Relaxed point defects in NaB5C (P4mm)

Each is one defect in a periodic cell, named by the atoms that it adds and removes. Nearby atoms may have rearranged, and its site needn't be the most stable one. Unless it was free, the lattice is the bulk crystal's, which may come from another functional.

One B vacancy (B59C12Na12, charge +1), loosely relaxed in r2SCAN:
83
Lattice="4.1457 -4.1457 -7.7847 -8.2915 4.1457 -3.8924 8.2915 4.1457 -3.8924" pbc="T T T"
B 0.835 2.08 -13.612
B 4.949 2.075 -13.623
B 7.409 2.191 -13.609
B 2.087 3.292 -13.637
B 6.062 3.382 -13.604
C 2.081 2.075 -12.528
C 6.178 2.116 -12.512
Na 8.288 -0.021 -11.653
Na 0.001 4.129 -11.657
Na 4.146 -0.007 -11.646
Na 4.181 4.108 -11.542
B -2.029 2.06 -10.992
B 2.102 2.072 -10.973
B 6.23 2.088 -10.952
B 2.116 6.208 -10.954
B 0.83 2.066 -9.81
B 0.834 6.176 -9.753
B 0.817 -2.05 -9.72
B 2.069 -0.845 -9.739
B 6.221 -0.842 -9.74
B 2.054 0.837 -9.736
B 6.249 0.837 -9.739
B 10.455 0.818 -9.741
B -2.284 0.973 -9.659
B -0.876 2.068 -9.738
B 3.303 2.07 -9.731
B 5.016 2.074 -9.717
B 7.496 2.07 -9.735
B 9.241 2.076 -9.738
B 2.057 3.302 -9.732
B 6.258 3.305 -9.699
B 2.08 4.978 -9.722
B -2.24 3.199 -9.628
C 2.066 -2.077 -8.641
C 6.222 -2.075 -8.635
C 2.05 2.075 -8.637
C 6.252 2.051 -8.62
C 2.06 6.226 -8.629
C -1.875 2.093 -8.548
Na 4.137 0.065 -7.834
Na -0.005 8.213 -7.823
Na -0.016 0.059 -7.712
Na -0.014 4.112 -7.686
Na -4.119 4.173 -7.654
Na 4.144 4.179 -7.736
B 2.106 -2.07 -7.105
B 6.212 2.026 -7.062
B 2.049 2.092 -7.068
B -2.098 6.199 -7.066
B 2.039 6.266 -7.061
B -1.979 2.072 -7.019
B 3.34 -2.082 -5.943
B 3.3 2.114 -5.857
B 4.962 2.076 -5.859
B -0.859 6.192 -5.856
B 2.173 -0.815 -5.837
B -2.047 0.842 -5.803
B 6.078 0.776 -5.82
B 2.102 0.869 -5.84
B 7.424 1.96 -5.836
B -4.979 2.065 -5.821
B -3.286 2.066 -5.837
B -0.824 2.081 -5.755
B 0.852 2.088 -5.8
B -6.236 3.295 -5.85
B -2.07 3.3 -5.808
B 2.081 3.34 -5.847
B 6.218 3.26 -5.84
B -2.089 4.979 -5.827
B 2.063 5.042 -5.836
B 6.204 4.972 -5.843
C 2.189 -2.077 -4.735
C 6.181 2.04 -4.734
C -2.082 2.072 -4.705
C 2.099 2.099 -4.736
Na -4.135 4.113 -3.886
Na -0.022 0.005 -3.828
B -2.1 2.066 -3.162
B 2.085 2.078 -3.177
B 2.066 0.836 -1.961
B -0.854 2.068 -1.958
B 0.838 2.07 -1.955
B 3.303 2.07 -1.944

One B vacancy (B59C12Na12, charge +3), loosely relaxed in r2SCAN:
83
Lattice="4.1457 -4.1457 -7.7847 -8.2915 4.1457 -3.8924 8.2915 4.1457 -3.8924" pbc="T T T"
B 0.849 2.062 -13.596
B 3.309 2.086 -13.618
B 4.989 2.108 -13.639
B 7.455 2.104 -13.646
B 2.058 3.303 -13.629
C 2.084 2.061 -12.511
C 6.22 2.165 -12.547
Na 0.079 4.172 -11.69
Na 4.158 0.007 -11.639
Na 8.292 0.021 -11.625
Na 4.073 4.016 -11.599
B 6.214 2.092 -10.978
B 2.061 6.213 -10.971
B 2.073 2.054 -10.942
B -2.085 0.922 -9.983
B -2.062 -0.803 -9.871
B 2.081 -0.85 -9.748
B 2.08 0.831 -9.725
B 6.215 0.849 -9.733
B 10.338 0.84 -9.748
B 0.857 2.064 -9.679
B 3.31 2.077 -9.712
B 4.979 2.069 -9.732
B 7.444 2.078 -9.741
B 9.114 2.09 -9.746
B 2.075 3.306 -9.718
B 6.214 3.314 -9.738
B 2.068 4.966 -9.749
B 0.836 6.206 -9.745
B 4.959 -2.097 -9.644
B 7.472 -2.094 -9.636
B 6.215 -0.835 -9.623
B -3.424 1.848 -9.597
B -0.778 2.017 -9.614
B -1.891 3.403 -9.551
C -2.132 2.109 -8.74
C 2.053 -2.083 -8.645
C 6.219 -2.128 -8.598
C 2.093 2.098 -8.589
C 6.212 2.101 -8.639
C 2.079 6.177 -8.647
Na 4.049 0.036 -7.8
Na 0.047 -0.06 -7.744
Na 0.145 4.238 -7.653
Na 4.125 4.152 -7.727
B 2.052 -2.082 -7.081
B -2.074 2.065 -7.119
B 6.214 2.077 -7.083
B -2.075 6.209 -7.063
B 2.079 6.199 -7.095
B 2.093 2.097 -7.013
B -2.064 0.829 -5.893
B 6.235 0.838 -5.888
B -4.983 2.054 -5.868
B -3.314 2.075 -5.876
B -0.828 2.082 -5.872
B -2.068 3.312 -5.898
B 6.214 3.301 -5.863
B -2.061 4.981 -5.855
B 6.204 4.976 -5.865
B 3.269 -2.08 -5.83
B 2.071 -0.825 -5.827
B 2.076 0.854 -5.794
B 0.843 2.095 -5.802
B 3.314 2.087 -5.779
B 4.979 2.061 -5.813
B 7.463 2.079 -5.839
B -6.223 3.278 -5.83
B 2.088 3.335 -5.767
B 2.077 5.021 -5.83
C -2.076 2.067 -4.788
C 2.035 -2.058 -4.74
C 2.068 2.087 -4.665
C 6.231 2.06 -4.737
Na 0.004 -0.008 -3.868
Na -4.062 4.112 -3.877
Na 8.212 4.117 -3.875
Na 4.064 0.045 -3.803
B -2.066 2.067 -3.205
B 2.063 2.059 -3.054
B -3.31 2.081 -1.972
B 2.069 0.791 -1.88
B -0.852 2.057 -1.943

One B vacancy (B59C12Na12, charge -1), loosely relaxed in r2SCAN:
83
Lattice="4.1457 -4.1457 -7.7847 -8.2915 4.1457 -3.8924 8.2915 4.1457 -3.8924" pbc="T T T"
B 7.37 2.262 -13.607
B 2.026 3.27 -13.626
B 5.909 3.479 -13.625
C 2.044 2.059 -12.518
C 6.149 2.181 -12.523
Na 4.15 0.006 -11.645
Na 8.306 0.016 -11.63
Na -0.125 0.098 -11.625
Na -0.039 4.082 -11.634
Na 4.133 4.144 -11.569
B -1.963 2.146 -10.976
B 2.089 2.064 -10.952
B 6.22 2.125 -10.961
B 2.096 6.183 -10.954
B 6.22 -0.827 -9.767
B 6.253 0.867 -9.755
B 7.497 2.118 -9.75
B 0.808 -2.002 -9.7
B 2.089 -0.838 -9.714
B 2.106 0.835 -9.722
B 10.344 0.788 -9.734
B -2.915 1.262 -9.651
B -0.848 1.996 -9.739
B 0.848 2.014 -9.728
B 3.325 2.081 -9.729
B 5.016 2.098 -9.724
B 9.218 2.081 -9.732
B -2.134 3.26 -9.737
B 2.047 3.292 -9.71
B 6.244 3.331 -9.716
B 2.066 4.983 -9.697
B 0.836 6.203 -9.745
C 2.087 -2.077 -8.613
C 6.243 -2.043 -8.644
C 2.109 2.058 -8.623
C 6.256 2.084 -8.632
C -1.947 2.166 -8.602
C 2.048 6.253 -8.623
Na -0.089 0.117 -7.776
Na -4.051 4.015 -7.772
Na -0.068 4.067 -7.756
Na 4.253 -0.14 -7.718
Na 4.135 4.196 -7.725
B -2.019 2.115 -7.057
B 2.093 2.067 -7.065
B 6.226 2.08 -7.068
B -2.101 6.194 -7.065
B 2.013 6.327 -7.055
B 2.17 -2.112 -7.05
B 4.987 2.083 -5.856
B -6.228 3.305 -5.87
B 2.102 3.335 -5.855
B 3.468 -2.355 -5.829
B 2.265 -0.904 -5.821
B 2.152 0.828 -5.832
B 6.153 0.819 -5.85
B -2.057 0.862 -5.823
B 7.437 2.029 -5.839
B -4.987 2.071 -5.815
B -3.289 2.076 -5.833
B -0.825 2.08 -5.796
B 0.87 2.062 -5.828
B 3.322 2.103 -5.847
B -2.068 3.303 -5.8
B 6.216 3.302 -5.836
B -2.112 4.968 -5.822
B 6.18 4.997 -5.829
B 2.05 5.071 -5.843
B -3.333 6.187 -5.849
B -0.889 6.184 -5.843
B 0.773 6.205 -5.838
C 2.162 -2.143 -4.732
C -2.076 2.081 -4.709
C 2.099 2.089 -4.747
C 6.202 2.073 -4.738
Na 0.014 0.004 -3.858
Na 8.263 4.139 -3.896
B -2.101 2.081 -3.154
B 2.078 2.085 -3.194
B 2.067 0.852 -1.971
B -0.853 2.07 -1.957
B 0.841 2.083 -1.962
B 3.292 2.068 -1.979

One B vacancy (B59C12Na12, charge +2, atomic moments summing to 0.6 μB), loosely relaxed in r2SCAN:
83
Lattice="4.1457 -4.1457 -7.7847 -8.2915 4.1457 -3.8924 8.2915 4.1457 -3.8924" pbc="T T T"
B 0.846 2.056 -13.58
B 3.307 2.088 -13.628
B 4.991 2.113 -13.647
B 2.054 3.303 -13.622
C 2.095 2.06 -12.509
C 6.222 2.162 -12.549
Na 0.05 4.153 -11.66
Na 4.149 0.001 -11.627
Na 8.271 0.003 -11.615
Na 4.064 4.019 -11.573
B 6.213 2.079 -10.974
B 2.056 6.208 -10.973
B 2.084 2.054 -10.939
B -2.087 0.924 -9.998
B -2.058 -0.798 -9.877
B 2.066 4.964 -9.751
B 2.088 -0.848 -9.749
B 2.093 0.829 -9.714
B 6.22 0.839 -9.702
B 10.336 0.84 -9.742
B -0.782 2.101 -9.691
B 0.868 2.055 -9.7
B 3.315 2.069 -9.71
B 4.987 2.065 -9.729
B 7.445 2.075 -9.74
B 9.115 2.087 -9.748
B 2.085 3.296 -9.722
B 6.215 3.306 -9.747
B 0.835 6.204 -9.745
B 4.966 -2.104 -9.624
B 7.462 -2.103 -9.612
B 6.218 -0.855 -9.585
B -3.426 1.855 -9.593
B -1.8 3.422 -9.603
C -2.14 2.127 -8.775
C 2.078 6.176 -8.651
C 2.047 -2.076 -8.65
C 2.087 2.081 -8.591
C 6.218 2.105 -8.634
C 6.209 -2.171 -8.533
Na 4.074 0.062 -7.788
Na 0.043 -0.049 -7.748
Na -4.198 4.183 -7.697
Na 0.128 4.228 -7.651
Na 4.131 4.152 -7.74
B 2.046 -2.078 -7.084
B -2.079 2.057 -7.139
B 6.217 2.095 -7.075
B -2.087 6.22 -7.059
B 2.077 6.195 -7.097
B 2.088 2.093 -7.01
B -2.07 0.827 -5.902
B 6.231 0.864 -5.87
B -4.989 2.05 -5.874
B -3.313 2.064 -5.889
B -0.834 2.074 -5.885
B -2.068 3.305 -5.907
B 6.206 3.314 -5.854
B -2.06 4.982 -5.857
B 3.308 6.249 -5.872
B 3.265 -2.083 -5.844
B 2.071 -0.826 -5.826
B 2.075 0.857 -5.787
B 0.843 2.089 -5.805
B 3.307 2.089 -5.778
B 4.978 2.072 -5.814
B 7.453 2.093 -5.842
B -6.223 3.272 -5.834
B 2.08 3.333 -5.771
B 2.076 5.023 -5.828
C -2.074 2.066 -4.8
C 2.038 -2.06 -4.744
C 2.064 2.091 -4.657
C 6.214 2.083 -4.733
Na -0.002 -0.004 -3.856
Na -4.077 4.096 -3.885
Na 8.232 4.114 -3.882
B -2.06 2.069 -3.21
B 2.066 2.059 -3.042
B -2.092 0.838 -1.97
B -3.308 2.086 -1.982
B 2.067 0.787 -1.873
B -0.85 2.052 -1.938

One B vacancy (B59C12Na12, charge -2, atomic moments summing to 0.6 μB), relaxed in r2SCAN:
83
Lattice="4.1457 -4.1457 -7.7847 -8.2915 4.1457 -3.8924 8.2915 4.1457 -3.8924" pbc="T T T"
B 7.445 2.074 -13.62
B 2.071 3.299 -13.622
C 2.079 2.073 -12.52
C 6.219 2.07 -12.519
Na 4.285 4.321 -11.759
Na 4.143 0.012 -11.624
Na 8.29 -0.019 -11.639
Na -4.042 0.117 -11.536
Na -0.133 0.123 -11.548
Na -0.129 4.03 -11.529
B 2.088 2.076 -10.955
B 6.214 2.075 -10.955
B 2.064 6.214 -10.95
B -2.146 2.077 -10.938
B 0.84 2.073 -9.75
B 0.84 -2.063 -9.723
B 3.303 -2.07 -9.725
B -2.068 -0.81 -9.714
B 2.077 -0.834 -9.723
B 6.223 -0.847 -9.745
B 2.1 0.847 -9.727
B 6.223 0.838 -9.733
B 10.35 0.836 -9.722
B -2.115 0.881 -9.709
B -0.834 2.074 -9.719
B 3.321 2.073 -9.726
B 4.994 2.074 -9.726
B 7.44 2.071 -9.734
B 9.114 2.073 -9.73
B -2.107 3.269 -9.712
B 2.097 3.302 -9.736
B 6.225 3.305 -9.723
B 2.075 4.987 -9.724
B 0.844 6.22 -9.719
C 2.067 -2.068 -8.621
C 6.222 -2.073 -8.623
C -2.037 2.072 -8.606
C 2.078 2.076 -8.632
C 6.219 2.064 -8.622
C 2.081 6.228 -8.624
Na -4 3.964 -7.868
Na -0.114 0.137 -7.849
Na -0.115 4.017 -7.841
Na 4.146 4.137 -7.75
Na 4.257 -0.127 -7.637
B 2.034 -2.072 -7.063
B -2.027 2.072 -7.069
B 2.074 2.071 -7.07
B 6.225 2.063 -7.053
B -2.067 6.217 -7.063
B 2.076 6.231 -7.056
B 3.25 -2.075 -5.849
B 2.059 -0.839 -5.834
B -2.064 0.846 -5.82
B 2.075 0.841 -5.842
B 6.23 0.814 -5.819
B -4.981 2.075 -5.84
B -3.288 2.074 -5.828
B -0.836 2.072 -5.801
B 0.849 2.07 -5.83
B 3.31 2.068 -5.848
B 4.996 2.077 -5.844
B 7.449 2.083 -5.83
B -6.215 3.307 -5.845
B -2.064 3.299 -5.822
B 2.074 3.303 -5.848
B 6.214 3.312 -5.829
B -2.069 4.984 -5.834
B 2.068 4.983 -5.837
B -3.301 6.212 -5.84
B -0.837 6.217 -5.841
B 0.847 6.212 -5.845
C 2.026 -2.075 -4.73
C -2.072 2.075 -4.71
C 2.086 2.075 -4.744
C 6.222 2.078 -4.733
Na -0.002 -0.006 -3.831
B -2.081 2.078 -3.156
B 2.084 2.07 -3.184
B 2.076 0.844 -1.962
B 0.85 2.072 -1.957
B 3.306 2.068 -1.955
B -2.079 0.846 -1.936

One C vacancy (B60C11Na12, charge -2), loosely relaxed in r2SCAN:
83
Lattice="4.1457 -4.1457 -7.7847 -8.2915 4.1457 -3.8924 8.2915 4.1457 -3.8924" pbc="T T T"
B 0.845 2.071 -13.583
B 3.298 2.08 -13.607
B 2.066 3.314 -13.592
B 6.213 3.307 -13.565
C 6.225 2.034 -12.512
C 2.075 2.053 -12.503
Na 0.008 -0.013 -11.647
Na 8.278 -0.006 -11.617
Na 4.198 4.169 -11.612
Na -4.08 0.07 -11.538
Na -0.083 4.082 -11.51
B 2.036 6.229 -10.959
B 6.211 2.021 -10.944
B 2.062 2.064 -10.928
B -2.083 2.08 -10.73
B 2.073 -0.833 -9.772
B 9.114 2.072 -9.756
B 4.988 -2.085 -9.666
B 2.07 0.843 -9.713
B 6.212 0.81 -9.687
B 10.35 0.848 -9.721
B 4.988 2.042 -9.727
B 7.438 2.041 -9.738
B 0.837 2.076 -9.657
B 3.309 2.066 -9.712
B 2.079 3.303 -9.716
B 6.219 3.285 -9.742
B 2.067 4.992 -9.727
B 0.837 6.225 -9.714
B 7.449 -2.086 -9.633
B 6.218 -0.861 -9.633
B -2.087 0.848 -9.485
B -3.33 2.083 -9.516
B -0.853 2.079 -9.481
B -2.085 3.329 -9.506
C 2.069 -2.072 -8.678
C 2.108 2.068 -8.595
C 6.221 2.058 -8.617
C 2.097 6.218 -8.63
C 6.209 -2.084 -8.483
B -2.133 2.13 -8.137
Na 4.242 4.246 -7.883
Na -0.051 0.057 -7.716
Na -4.125 4.121 -7.709
Na -0.014 4.085 -7.715
Na 4.221 -0.058 -7.634
B 2.068 -2.073 -7.088
B 2.078 6.225 -7.056
B 2.114 2.07 -7.021
B 6.222 2.071 -7.045
B -2.081 6.262 -7.046
B -3.278 2.042 -6.059
B -2.036 3.28 -6.064
B -2.042 0.813 -5.972
B -0.813 2.043 -5.965
B -4.971 2.069 -5.902
B 6.224 3.331 -5.862
B -2.069 4.972 -5.89
B 3.289 -2.069 -5.815
B 2.059 -0.839 -5.843
B 2.098 0.844 -5.804
B 6.221 0.861 -5.783
B 0.858 2.068 -5.817
B 3.329 2.077 -5.785
B 5.001 2.094 -5.812
B 7.451 2.093 -5.812
B -6.218 3.3 -5.82
B 2.096 3.297 -5.812
B 2.079 4.977 -5.834
B 0.843 6.21 -5.837
B 3.304 6.221 -5.847
C -2.074 2.073 -4.906
C 2.026 -2.065 -4.746
C 2.096 2.072 -4.676
C 6.224 2.139 -4.72
Na -0.087 0.069 -3.959
Na -0.087 4.049 -3.968
B -2.081 2.102 -3.294
B 2.088 2.068 -3.085
B -2.074 0.86 -2.016
B -3.303 2.082 -1.999
B -0.844 2.081 -1.989
B 2.072 0.834 -1.857

One C vacancy (B60C11Na12, charge +1, atomic moments summing to 0.6 μB), loosely relaxed in r2SCAN:
83
Lattice="4.1457 -4.1457 -7.7847 -8.2915 4.1457 -3.8924 8.2915 4.1457 -3.8924" pbc="T T T"
B 0.841 2.078 -13.596
B 3.302 2.076 -13.612
B 2.071 3.31 -13.607
B 6.226 3.279 -13.593
C 6.224 2.043 -12.523
C 2.072 2.06 -12.507
Na 0.008 -0.007 -11.636
Na 4.166 0.013 -11.631
Na 8.282 -0.009 -11.624
Na 4.1 4.096 -11.648
Na 0.03 4.188 -11.638
B 6.216 2.036 -10.96
B 2.045 6.229 -10.963
B 2.06 2.061 -10.942
B -2.064 2.072 -10.801
B 2.082 -0.845 -9.772
B 9.124 2.075 -9.752
B 6.215 3.299 -9.778
B 4.988 -2.074 -9.667
B 7.452 -2.067 -9.659
B 6.22 -0.837 -9.651
B -2.168 0.783 -9.704
B 2.086 0.831 -9.725
B 6.217 0.839 -9.705
B 10.347 0.842 -9.725
B -3.343 2.007 -9.673
B 0.856 2.053 -9.667
B 3.308 2.063 -9.726
B 4.987 2.07 -9.74
B 7.446 2.071 -9.745
B 2.079 3.302 -9.715
B 2.072 4.988 -9.731
B 0.839 6.221 -9.724
B -0.806 2.161 -9.637
B -2.011 3.329 -9.607
C 2.073 -2.082 -8.674
C 2.103 2.072 -8.605
C 6.218 2.093 -8.629
C 2.094 6.217 -8.634
C 6.218 -2.069 -8.521
Na 0.063 -0.063 -7.753
Na 4.144 4.123 -7.756
Na 0.048 4.19 -7.752
Na -0.053 8.244 -7.767
Na 4.129 0.02 -7.72
B -2.05 2.107 -7.198
B 2.08 -2.078 -7.088
B 6.212 2.061 -7.058
B -2.082 6.249 -7.053
B 2.081 6.215 -7.071
B 2.102 2.07 -7.038
B -2.073 0.833 -5.969
B -3.313 2.075 -5.962
B -4.991 2.075 -5.89
B -0.822 2.081 -5.942
B -2.063 3.328 -5.942
B 6.214 3.309 -5.855
B -2.074 4.998 -5.868
B 3.313 6.202 -5.855
B 3.285 -2.074 -5.811
B 2.061 -0.837 -5.842
B 2.072 0.843 -5.811
B 6.207 0.855 -5.779
B 0.852 2.076 -5.848
B 3.306 2.074 -5.799
B 4.984 2.085 -5.817
B 7.447 2.081 -5.821
B -6.221 3.308 -5.824
B 2.078 3.302 -5.819
B 2.08 4.976 -5.843
B 0.842 6.201 -5.839
C -2.071 2.074 -4.872
C 2.044 -2.067 -4.743
C 2.059 2.077 -4.693
C 6.22 2.11 -4.722
Na 0.009 -0.015 -3.85
Na 4.091 0.064 -3.839
B -2.062 2.073 -3.247
B 2.071 2.079 -3.101
B -2.067 0.837 -2.003
B -3.298 2.065 -1.993
B -0.835 2.068 -1.975
B 2.072 0.842 -1.873

One C vacancy (B60C11Na12, charge -1, atomic moments summing to 0.6 μB), loosely relaxed in r2SCAN:
83
Lattice="4.1457 -4.1457 -7.7847 -8.2915 4.1457 -3.8924 8.2915 4.1457 -3.8924" pbc="T T T"
B 0.845 2.049 -13.595
B 2.068 3.291 -13.603
B 6.211 3.302 -13.556
C 2.078 2.006 -12.523
C 6.222 2.024 -12.517
Na -0.042 0.025 -11.576
Na 8.292 -0.009 -11.613
Na 4.156 4.169 -11.621
Na -4.102 0.044 -11.543
Na -0.062 4.093 -11.539
B 6.217 2.017 -10.959
B 2.045 6.229 -10.952
B 2.067 2.047 -10.944
B -2.081 2.078 -10.733
B 2.077 -0.83 -9.775
B 6.221 3.299 -9.808
B 4.991 -2.076 -9.662
B 2.076 0.842 -9.716
B 6.219 0.827 -9.691
B 10.355 0.836 -9.718
B 0.844 2.075 -9.675
B 3.311 2.071 -9.721
B 4.991 2.055 -9.737
B 7.444 2.055 -9.745
B 9.121 2.069 -9.75
B 2.076 3.301 -9.732
B 2.056 4.991 -9.725
B 0.828 6.228 -9.721
B 7.452 -2.089 -9.636
B 6.224 -0.853 -9.626
B -2.082 0.846 -9.477
B -3.325 2.088 -9.523
B -0.838 2.084 -9.512
B -2.077 3.341 -9.525
C 2.07 -2.072 -8.675
C 2.104 2.068 -8.604
C 6.223 2.102 -8.636
C 2.063 6.217 -8.621
C 6.214 -2.084 -8.486
B -2.098 2.146 -8.2
Na 4.164 4.164 -7.797
Na -0.005 0.04 -7.721
Na 4.203 -0.043 -7.651
Na -4.162 4.133 -7.726
Na 0.017 4.111 -7.734
B 2.073 -2.08 -7.083
B 6.22 2.093 -7.066
B 2.066 6.228 -7.054
B -2.083 6.258 -7.07
B 2.099 2.068 -7.025
B -2.051 3.231 -6.138
B -2.062 0.844 -6
B -2.071 4.947 -5.959
B -3.329 2.047 -5.895
B 6.22 3.338 -5.872
B 3.294 -2.075 -5.812
B 2.067 -0.846 -5.84
B 2.095 0.839 -5.804
B 6.219 0.872 -5.806
B -4.998 2.071 -5.846
B -0.796 2.051 -5.847
B 0.867 2.066 -5.784
B 3.325 2.077 -5.797
B 4.997 2.1 -5.833
B 7.445 2.1 -5.833
B -6.227 3.304 -5.813
B 2.089 3.297 -5.815
B 2.08 4.976 -5.84
B -0.848 6.201 -5.837
B 0.84 6.203 -5.837
B 3.302 6.219 -5.848
C -2.075 2.084 -4.89
C 2.035 -2.071 -4.74
C 2.108 2.074 -4.675
C 6.219 2.146 -4.74
Na -0.017 0.018 -3.887
Na -0.008 4.121 -3.88
B -2.072 2.105 -3.27
B 2.092 2.072 -3.083
B -2.071 0.862 -2.024
B -3.304 2.086 -1.987
B -0.839 2.085 -1.972
B 2.066 0.838 -1.856

One interstitial B atom (B61C12Na12, charge +1), relaxed in r2SCAN:
85
Lattice="4.1457 -4.1457 -7.7847 -8.2915 4.1457 -3.8924 8.2915 4.1457 -3.8924" pbc="T T T"
B 2.076 3.305 -13.669
B 6.227 3.289 -13.448
C 6.213 2.016 -12.508
C 2.052 2.115 -12.543
Na 4.122 -0.014 -11.638
Na 3.995 4.126 -11.515
B -2.077 2.077 -11.142
B 2.049 2.089 -10.985
B 6.22 2.095 -10.962
B 2.081 6.214 -10.953
B -2.085 0.618 -10.497
B 6.215 -0.773 -9.871
B 2.084 0.821 -9.777
B 10.352 0.825 -9.752
B 6.219 0.883 -9.778
B -3.262 1.858 -9.758
B -0.886 1.859 -9.769
B 0.814 1.998 -9.771
B 3.284 2.08 -9.764
B 4.982 2.114 -9.751
B -2.073 3.2 -9.795
B 6.219 3.348 -9.766
B 2.069 -0.867 -9.745
B 7.457 2.115 -9.75
B 9.155 2.078 -9.738
B 2.014 3.297 -9.723
B 2.059 5.006 -9.687
B 0.839 6.235 -9.74
B -2.072 0.726 -8.977
C 6.219 -1.942 -8.77
C 2.048 2.033 -8.67
C 6.22 2.096 -8.657
C 2.097 -2.091 -8.627
C 2.063 6.3 -8.625
C -2.068 2.193 -8.542
Na 4.126 0.009 -7.823
Na 8.322 0.026 -7.82
Na 4.192 4.125 -7.783
Na -0.023 4.142 -7.739
Na 0.144 -0.049 -7.634
B 2.1 -2.085 -7.066
B 2.065 2.034 -7.12
B 6.226 2.056 -7.1
B -2.064 6.18 -7.089
B 2.072 6.35 -7.061
B -2.074 2.221 -6.996
B 2.086 3.297 -5.953
B 2.089 0.831 -5.868
B 6.223 0.772 -5.917
B 4.992 2.016 -5.88
B 7.45 2.023 -5.87
B 0.848 2.065 -5.878
B 3.312 2.057 -5.907
B -6.231 3.346 -5.881
B 6.216 3.253 -5.856
B 2.072 4.981 -5.906
B -3.307 6.235 -5.888
B 3.332 -2.151 -5.848
B 2.134 -0.86 -5.836
B -2.076 0.893 -5.842
B -4.992 2.101 -5.825
B -3.305 2.111 -5.822
B -0.838 2.101 -5.827
B -2.08 5.007 -5.802
B 6.226 4.953 -5.834
B -0.846 6.218 -5.845
B 0.83 6.167 -5.806
B 3.316 6.159 -5.804
B -2.064 3.349 -5.733
C 6.22 1.997 -4.767
C 2.089 2.105 -4.814
C 2.097 -2.103 -4.737
C -2.074 2.09 -4.706
Na -3.982 4.115 -3.989
Na 8.112 4.091 -4.021
Na 0.001 0.009 -3.88
Na 4.164 4.124 -3.875
Na 4.127 0.034 -3.848
B 2.078 2.134 -3.271
B -2.084 2.04 -3.16
B 2.074 0.903 -2.04
B -0.84 2.061 -1.974
B 0.842 2.111 -2.04
B 3.305 2.118 -2.038
B -3.297 2.041 -1.926

One interstitial B atom (B61C12Na12, charge -1), loosely relaxed in r2SCAN:
85
Lattice="4.1457 -4.1457 -7.7847 -8.2915 4.1457 -3.8924 8.2915 4.1457 -3.8924" pbc="T T T"
B 2.025 3.296 -13.666
B 0.807 2.051 -13.567
B 6.169 3.241 -13.63
C 6.171 1.973 -12.551
C 2.092 2.143 -12.515
Na 3.98 3.982 -11.708
Na -4.131 0.028 -11.563
Na -0.089 0.01 -11.581
Na 4.152 -0.022 -11.622
Na 8.247 -0.041 -11.635
Na -0.066 4.097 -11.62
B 6.168 1.983 -10.987
B 2.119 2.09 -10.961
B 2.004 6.188 -11.005
B -2.167 1.983 -10.755
B 6.201 3.295 -9.863
B 2.033 -0.876 -9.835
B 2.062 0.817 -9.782
B 10.296 0.826 -9.8
B 0.848 2.046 -9.82
B 7.411 2.055 -9.787
B 9.075 2.062 -9.8
B 2.075 4.968 -9.759
B 0.823 6.199 -9.754
B 6.183 0.822 -9.687
B -0.811 2.029 -9.696
B 3.299 2.048 -9.706
B 4.969 2.069 -9.731
B -2.111 3.342 -9.711
B 2.061 3.279 -9.716
B 7.407 -2.096 -9.6
B 6.173 -0.878 -9.614
B -2.14 0.736 -9.488
B -3.407 1.997 -9.497
C 2.033 -2.074 -8.689
C 6.215 2.13 -8.661
C 2.088 6.194 -8.668
C 2.041 2.028 -8.628
C 6.113 -2.158 -8.505
C -1.399 2.773 -8.442
B -2.534 1.598 -7.923
Na -0.03 0.053 -7.794
Na -4.07 4.108 -7.783
Na 4.155 4.122 -7.81
Na 0.261 4.38 -7.827
Na 4.148 -0.074 -7.686
B 2.026 -2.069 -7.117
B 6.213 2.137 -7.097
B -1.458 2.697 -7.051
B -2.13 6.163 -7.065
B 2.07 6.171 -7.093
B 2.035 2.021 -7.034
B -2.056 0.83 -6.147
B -3.31 2.084 -6.123
B 6.198 0.85 -5.962
B -4.994 2.063 -5.959
B 3.244 -2.124 -5.869
B 2.041 -0.871 -5.853
B 4.978 2.061 -5.882
B -6.234 3.276 -5.867
B 2.053 4.925 -5.869
B -0.875 6.191 -5.88
B 0.812 6.158 -5.889
B 2.072 0.803 -5.799
B 3.307 2.035 -5.838
B 7.428 2.062 -5.842
B 2.068 3.255 -5.831
B 6.196 3.296 -5.823
B 6.174 4.959 -5.844
B 3.264 6.174 -5.849
B -0.799 2.046 -5.69
B 0.864 2.03 -5.706
B -2.09 3.338 -5.682
B -2.111 4.996 -5.727
C -2.166 1.966 -4.854
C 1.981 -2.111 -4.786
C 6.181 2.03 -4.759
C 2.149 2.049 -4.676
Na -0.02 -0.044 -3.871
B -2.181 1.96 -3.252
B 2.093 2.054 -3.092
B -3.354 2.042 -1.977
B -0.893 2.037 -2.029
B 2.039 0.808 -1.895
B 0.799 2.035 -1.929
